Computed properties of Nb3V5Ag (Imm2)

This crystal was derived from Nb8Pd (I4/mmm; itself a constructed crystal) by replacing 62.5% of the Nb by V in an ordered pattern, then replacing Pd by Ag.

Method
The geometry is from r2SCAN (VASP, 500 eV cutoff) under symmetry constraints. Values from PBEsol (Quantum ESPRESSO) and the machine-learned potential PET-OMat-S follow a separate relaxation.

Computing times, on virtual CPUs of a shared Intel Xeon server
Method | k-points | One run
r2SCAN (VASP) | 11×11×11 | not given
PBEsol (Quantum ESPRESSO) | 11×11×11 | 6.9 min on 16 CPUs
PET-OMat-S | n/a | under 1 s on 1 CPU
One run is the wall time to compute the 9-atom cell from scratch, at fixed geometry with those k-points, plus any analysis of its bands, orbitals and charges, which differs between methods.

The density of states is a broadened average over interpolated bands, and can be 20% or more from the value at the Fermi level itself.

Structure
Orthorhombic, Imm2 (No. 44), with a = 3.184 Å, b = 9.140 Å, c = 9.539 Å
Nb 4d (0, 0.336, 0.329), 2a (0, 0, 0.332)
V 4d (0, 0.311, 0.669), 2a (0, 0, 0.645), 4d (0, 0.333, 0.004)
Ag 2a (0, 0, 0.021)

Properties
Property | Method and value
Formation energy (eV/atom) | r2SCAN gives 0.125, PBEsol gives 0.119, PET-OMat-S gives 0.130
Volume per atom (Å³) | r2SCAN gives 15.42, PBEsol gives 15.00, PET-OMat-S gives 15.68
Bulk modulus (GPa) | PET-OMat-S gives 162
Density of states at E_F (states/eV per atom) | r2SCAN gives 1.00, PBEsol gives 1.06

It has no band gap in r2SCAN, and the states at the Fermi level are mainly V d and Nb d.

Stability
At 0 K, PET-OMat-S finds no imaginary vibration in a supercell of 18 atoms. In r2SCAN it is unstable against its elements.